Relaxed surfaces of LuLiS4Se16Mg18 (P4/mmm)

Miller indices refer to the conventional cell with roughly a = 5.4 Å, c = 27.0 Å. A slab's termination, or an adsorbate's site, needn't be the most stable one. Unless it was free, the lattice is the bulk crystal's, which may come from another functional.

A (001) slab (1 Li, 1 Lu, 18 Mg, 4 S and 16 Se atoms), relaxed in r2SCAN+rVV10 with the first 24 atoms held:
40
Lattice="5.4162 0 0 0 5.4162 0 0 0 39.5909" pbc="T T F"
Lu 0 0 12.949
S 2.708 0 12.949
S 0 2.708 12.949
Li 2.708 2.708 12.949
Mg 2.708 0 15.55
Mg 0 2.708 15.55
S 0 0 15.594
Se 2.708 2.708 15.616
Mg 0 0 18.249
Se 2.708 0 18.271
Se 0 2.708 18.271
Mg 2.708 2.708 18.278
Se 0 0 20.997
Mg 2.708 0 21.01
Mg 0 2.708 21.01
Se 2.708 2.708 21.016
Mg 0 0 23.742
Se 2.708 0 23.746
Se 0 2.708 23.746
Mg 2.708 2.708 23.748
Se 0 0 26.484
Mg 2.708 0 26.484
Mg 0 2.708 26.484
Se 2.708 2.708 26.484
Se 2.708 0 7.534
Se 0 2.708 7.534
Mg 0 0 7.791
Mg 2.708 2.708 7.751
S 0 0 10.311
Mg 2.708 0 10.289
Mg 0 2.708 10.289
Se 2.708 2.708 10.331
Se 2.708 0 29.196
Se 0 2.708 29.196
Mg 0 0 29.293
Mg 2.708 2.708 29.294
Mg 2.708 0 31.819
Mg 0 2.708 31.819
Se 0 0 32.057
Se 2.708 2.708 32.057

A (112) slab (3 Li, 3 Lu, 54 Mg, 12 S and 48 Se atoms), relaxed in r2SCAN+rVV10 with the first 44 atoms held:
120
Lattice="7.6596 0 0 0 28.1325 0 0 0 26.2954" pbc="T T F"
Mg 1.915 12.502 11.305
Mg 5.745 12.502 11.305
S 1.915 26.568 11.305
S 5.745 26.568 11.305
Se 0 6.72 11.659
Se 3.83 6.701 11.654
Mg 0 20.947 11.705
Mg 3.83 20.919 11.697
Mg 1.915 0.938 12.013
Mg 5.745 0.938 12.013
Se 1.915 15.137 12.051
Se 5.745 15.137 12.051
Mg 0 9.348 12.403
Mg 3.83 9.343 12.401
S 0 23.502 12.428
Se 3.83 23.481 12.422
Se 1.915 3.557 12.754
Se 5.745 3.557 12.754
Mg 1.915 17.769 12.796
Mg 5.745 17.769 12.796
Se 0 11.981 13.148
Se 3.83 11.981 13.148
Lu 0 26.047 13.148
Li 3.83 26.047 13.148
Mg 1.915 6.192 13.5
Mg 5.745 6.192 13.5
Se 1.915 20.405 13.541
Se 5.745 20.405 13.541
S 0 0.459 13.868
Se 3.83 0.481 13.874
Mg 0 14.613 13.893
Mg 3.83 14.619 13.894
Se 1.915 8.825 14.245
Se 5.745 8.825 14.245
Mg 1.915 23.023 14.282
Mg 5.745 23.023 14.282
Mg 0 3.014 14.591
Mg 3.83 3.042 14.599
Se 0 17.242 14.636
Se 3.83 17.26 14.642
Mg 1.915 11.459 14.99
Mg 5.745 11.459 14.99
S 1.915 25.526 14.99
S 5.745 25.526 14.99
S 5.241 27.957 7.607
Se 0.002 8.078 7.711
Se 3.786 8.102 7.698
Mg 1.912 13.737 8.141
Se 1.91 16.175 8.232
Se 5.741 16.239 8.233
Mg 7.641 22.297 8.304
Mg 3.838 22.312 8.383
Mg 5.629 1.963 8.643
Se 0.005 24.627 8.792
Se 5.71 4.439 8.921
S 3.794 24.547 8.901
Mg 1.941 2.349 8.996
Se 1.905 4.702 8.978
Mg 5.713 7.189 9.037
Mg 3.853 10.18 8.997
Mg 7.627 10.166 8.997
Se 1.908 20.955 9.022
Li 7.069 27.124 9.005
Mg 1.902 7.395 9.263
Se 3.881 12.83 9.279
Se 7.606 12.824 9.28
Mg 1.913 18.348 9.332
Mg 5.744 18.39 9.322
Se 5.751 21.119 9.404
Lu 3.925 27.062 9.535
Mg 3.95 15.491 9.963
Mg 7.532 15.489 9.961
Se 0.022 1.249 10.102
S 3.752 1.442 10.34
Mg 5.743 24.179 10.569
Mg 1.903 24.266 10.593
Mg 3.85 4.37 10.723
Mg 7.601 4.367 10.699
Se 1.912 9.883 10.663
Se 5.74 9.926 10.692
Se 0.009 18.433 10.979
Se 3.818 18.414 10.98
Se 0.009 5.529 15.317
Se 3.818 5.548 15.315
Se 5.74 14.036 15.604
Se 1.912 14.078 15.632
Mg 3.85 19.591 15.573
Mg 7.601 19.595 15.597
Mg 1.903 27.829 15.703
Mg 5.743 27.915 15.727
S 3.752 22.519 15.956
Se 0.022 22.713 16.193
Mg 3.95 8.47 16.332
Mg 7.532 8.472 16.335
Lu 3.925 25.032 16.76
Se 5.751 2.842 16.891
Mg 1.913 5.614 16.963
Mg 5.744 5.571 16.973
Se 3.881 11.131 17.016
Se 7.606 11.138 17.015
Mg 1.902 16.566 17.033
Se 1.908 3.007 17.274
Mg 3.853 13.782 17.298
Mg 7.627 13.795 17.299
Mg 5.713 16.772 17.258
Se 1.905 19.26 17.317
Mg 1.941 21.613 17.3
Li 7.069 24.97 17.29
Se 5.71 19.522 17.375
S 3.794 27.547 17.394
Se 0.005 27.467 17.503
Mg 5.629 21.998 17.653
Mg 3.838 1.65 17.912
Mg 7.641 1.664 17.992
Se 5.741 7.723 18.063
Se 1.91 7.786 18.064
Mg 1.912 10.224 18.155
Se 0.002 15.884 18.585
Se 3.786 15.859 18.597
S 5.241 24.137 18.688

A (001) slab (1 Li, 1 Lu, 18 Mg, 4 S and 16 Se atoms), relaxed in r2SCAN+rVV10 with the first 24 atoms held:
40
Lattice="5.4162 0 0 0 5.4162 0 0 0 39.5737" pbc="T T F"
Mg 0 0 13.119
Se 2.708 0 13.097
Se 0 2.708 13.097
Mg 2.708 2.708 13.09
S 0 0 15.774
Mg 2.708 0 15.818
Mg 0 2.708 15.818
Se 2.708 2.708 15.752
Lu 0 0 18.419
S 2.708 0 18.419
S 0 2.708 18.419
Li 2.708 2.708 18.419
Mg 2.708 0 21.02
Mg 0 2.708 21.02
S 0 0 21.064
Se 2.708 2.708 21.086
Mg 0 0 23.719
Se 2.708 0 23.741
Se 0 2.708 23.741
Mg 2.708 2.708 23.748
Se 0 0 26.467
Mg 2.708 0 26.48
Mg 0 2.708 26.48
Se 2.708 2.708 26.486
Se 2.708 0 7.527
Se 0 2.708 7.527
Mg 0 0 7.772
Mg 2.708 2.708 7.759
Mg 2.708 0 10.287
Mg 0 2.708 10.287
Se 0 0 10.398
Se 2.708 2.708 10.379
Se 2.708 0 29.189
Se 0 2.708 29.189
Mg 0 0 29.283
Mg 2.708 2.708 29.288
Mg 2.708 0 31.812
Mg 0 2.708 31.812
Se 0 0 32.047
Se 2.708 2.708 32.051

A (100) slab (2 Li, 2 Lu, 36 Mg, 8 S and 32 Se atoms), relaxed in r2SCAN+rVV10 with the first 40 atoms held:
80
Lattice="5.4162 0 0 0 27.0697 0 0 0 23.3643" pbc="T T F"
S 0 0 10.328
Li 2.708 0 10.328
Mg 0 2.601 10.328
Se 2.708 2.667 10.328
Se 0 5.322 10.328
Mg 2.708 5.329 10.328
Mg 0 8.061 10.328
Se 2.708 8.067 10.328
Se 0 10.797 10.328
Mg 2.708 10.799 10.328
Mg 0 13.535 10.328
Se 2.708 13.535 10.328
Se 0 16.273 10.328
Mg 2.708 16.271 10.328
Mg 0 19.009 10.328
Se 2.708 19.003 10.328
Se 0 21.748 10.328
Mg 2.708 21.741 10.328
Se 2.708 24.403 10.328
Mg 0 24.469 10.328
Lu 0 0 13.036
S 2.708 0 13.036
S 0 2.645 13.036
Mg 2.708 2.601 13.036
Mg 0 5.3 13.036
Se 2.708 5.322 13.036
Se 0 8.048 13.036
Mg 2.708 8.061 13.036
Mg 0 10.793 13.036
Se 2.708 10.797 13.036
Se 0 13.535 13.036
Mg 2.708 13.535 13.036
Mg 0 16.277 13.036
Se 2.708 16.273 13.036
Se 0 19.022 13.036
Mg 2.708 19.009 13.036
Se 2.708 21.748 13.036
Mg 0 21.77 13.036
S 0 24.425 13.036
Mg 2.708 24.469 13.036
S 2.708 0 7.407
Se 2.708 5.287 7.442
Se 2.708 21.783 7.442
Se 0 8.041 7.515
Se 2.708 10.794 7.507
Se 0 13.535 7.513
Se 2.708 16.275 7.507
Se 0 19.029 7.515
S 0 2.621 7.634
S 0 24.449 7.634
Mg 0 5.332 7.735
Mg 2.708 8.083 7.721
Mg 0 10.805 7.723
Mg 2.708 13.535 7.72
Mg 0 16.264 7.723
Mg 2.708 18.987 7.721
Mg 0 21.738 7.735
Lu 0 0 7.795
Mg 2.708 2.636 7.769
Mg 2.708 24.434 7.769
S 0 0 15.62
Li 2.708 0 15.593
Mg 0 2.54 15.606
Mg 0 24.529 15.606
Mg 2.708 5.315 15.664
Mg 0 8.037 15.656
Mg 2.708 10.791 15.659
Mg 0 13.535 15.656
Mg 2.708 16.279 15.659
Mg 0 19.033 15.656
Mg 2.708 21.754 15.664
Se 2.708 2.7 15.769
Se 0 5.341 15.801
Se 2.708 8.08 15.833
Se 0 10.801 15.828
Se 2.708 13.535 15.833
Se 0 16.269 15.828
Se 2.708 18.99 15.833
Se 0 21.729 15.801
Se 2.708 24.37 15.769

A (201) slab (4 Li, 4 Lu, 72 Mg, 16 S and 64 Se atoms), relaxed in r2SCAN+rVV10 with the first 60 atoms held:
160
Lattice="5.4162 0 0 0 54.4097 0 0 0 26.0185" pbc="T T F"
Se 2.708 24.012 11.124
Mg 0 24.078 11.131
S 0 51.239 11.126
Mg 2.708 51.283 11.131
S 0 26.666 11.389
Li 2.708 26.666 11.389
Lu 0 53.871 11.389
S 2.708 53.871 11.389
Mg 2.708 2.049 11.648
Mg 0 29.254 11.648
S 0 2.092 11.653
Se 2.708 29.319 11.655
Mg 0 4.735 11.917
Se 2.708 4.756 11.919
Se 0 31.961 11.919
Mg 2.708 31.968 11.92
Se 0 7.469 12.191
Mg 2.708 7.482 12.192
Mg 0 34.686 12.192
Se 2.708 34.693 12.192
Mg 0 10.2 12.464
Se 2.708 10.204 12.464
Se 0 37.409 12.464
Mg 2.708 37.411 12.464
Se 0 12.928 12.737
Mg 2.708 12.928 12.737
Mg 0 40.133 12.737
Se 2.708 40.133 12.737
Mg 0 15.657 13.01
Se 2.708 15.653 13.009
Se 0 42.858 13.009
Mg 2.708 42.856 13.009
Se 0 18.388 13.283
Mg 2.708 18.375 13.282
Mg 0 45.58 13.282
Se 2.708 45.574 13.281
Mg 0 21.122 13.556
Se 2.708 21.101 13.554
Se 0 48.306 13.554
Mg 2.708 48.298 13.554
S 0 23.765 13.821
Mg 2.708 23.808 13.825
Se 2.708 50.947 13.819
Mg 0 51.013 13.825
Lu 0 26.396 14.084
S 2.708 26.396 14.084
S 0 53.601 14.084
Li 2.708 53.601 14.084
Mg 0 1.779 14.343
Se 2.708 1.845 14.35
S 0 29.028 14.347
Mg 2.708 28.984 14.343
Se 0 4.487 14.614
Mg 2.708 4.494 14.615
Mg 0 31.67 14.612
Se 2.708 31.691 14.614
Mg 0 7.212 14.886
Se 2.708 7.218 14.887
Se 0 34.404 14.885
Mg 2.708 34.417 14.886
Se 2.708 16.43 7.362
Mg 0 16.637 7.709
Se 2.708 46.318 7.654
Se 0 19.179 7.783
Mg 2.708 18.989 7.979
Se 2.708 21.78 7.978
Mg 0 46.53 7.993
Se 0 49.044 8.088
Mg 0 21.787 8.307
Mg 2.708 48.909 8.276
S 0 24.379 8.444
Se 2.708 51.513 8.423
S 2.708 26.989 8.48
Mg 2.708 24.363 8.591
Mg 0 51.71 8.594
S 0 54.18 8.82
Se 2.708 2.427 8.937
Lu 0 26.958 8.877
Li 2.708 54.162 8.861
S 0 29.567 8.974
Se 2.708 32.219 9.044
Mg 0 2.28 9.095
Mg 2.708 29.566 9.108
Se 0 5.043 9.163
Mg 2.708 5.007 9.308
Mg 0 32.242 9.339
Se 2.708 7.754 9.403
Se 0 34.935 9.389
Mg 0 7.685 9.588
Mg 2.708 34.969 9.599
Se 0 10.424 9.654
Se 2.708 37.666 9.654
Mg 2.708 10.404 9.855
Se 2.708 13.129 9.944
Mg 0 37.653 9.879
Se 0 40.36 9.918
Mg 2.708 15.809 9.972
Mg 2.708 40.361 10.134
Mg 0 13.025 10.165
Se 0 15.863 10.181
Se 2.708 43.054 10.231
Mg 2.708 45.763 10.24
Mg 0 42.989 10.435
Mg 0 18.668 10.537
Se 0 45.77 10.485
Se 2.708 18.641 10.584
Mg 2.708 21.355 10.786
Mg 0 48.644 10.753
Se 0 21.39 10.876
Se 2.708 48.523 10.917
Se 0 9.948 15.142
Se 2.708 37.12 15.118
Mg 2.708 9.921 15.236
Mg 0 37.118 15.278
Se 0 39.874 15.409
Mg 2.708 39.813 15.5
Se 2.708 12.722 15.559
Mg 2.708 15.553 15.586
Mg 0 12.772 15.771
Se 0 15.453 15.79
Se 2.708 42.658 15.83
Mg 2.708 45.444 15.848
Mg 0 18.192 15.894
Mg 0 42.667 16.029
Se 2.708 18.14 16.093
Se 0 45.391 16.08
Mg 0 48.074 16.135
Mg 2.708 20.885 16.16
Se 0 20.833 16.31
Mg 0 23.617 16.383
Mg 2.708 50.742 16.367
Se 2.708 23.459 16.541
Se 2.708 48.098 16.464
S 0 50.733 16.503
Li 2.708 26.133 16.619
Lu 0 53.344 16.602
S 0 26.137 16.656
Mg 2.708 1.521 16.885
Mg 0 28.648 16.887
S 0 1.519 17.024
S 2.708 53.308 16.997
Se 2.708 28.785 17.073
Mg 0 4.189 17.19
Mg 2.708 31.374 17.215
Se 0 31.401 17.37
Se 2.708 4.103 17.493
Mg 2.708 6.808 17.461
Mg 0 34.06 17.477
Se 0 6.831 17.673
Mg 0 9.585 17.749
Se 2.708 34.084 17.676
Mg 2.708 36.71 17.72
Se 2.708 9.422 17.979
Mg 2.708 11.958 18.041
Se 0 36.779 17.971
Mg 0 39.503 18.027
Se 2.708 39.347 18.221
Mg 2.708 41.875 18.307
Se 0 12.154 18.372
Se 0 42.083 18.636
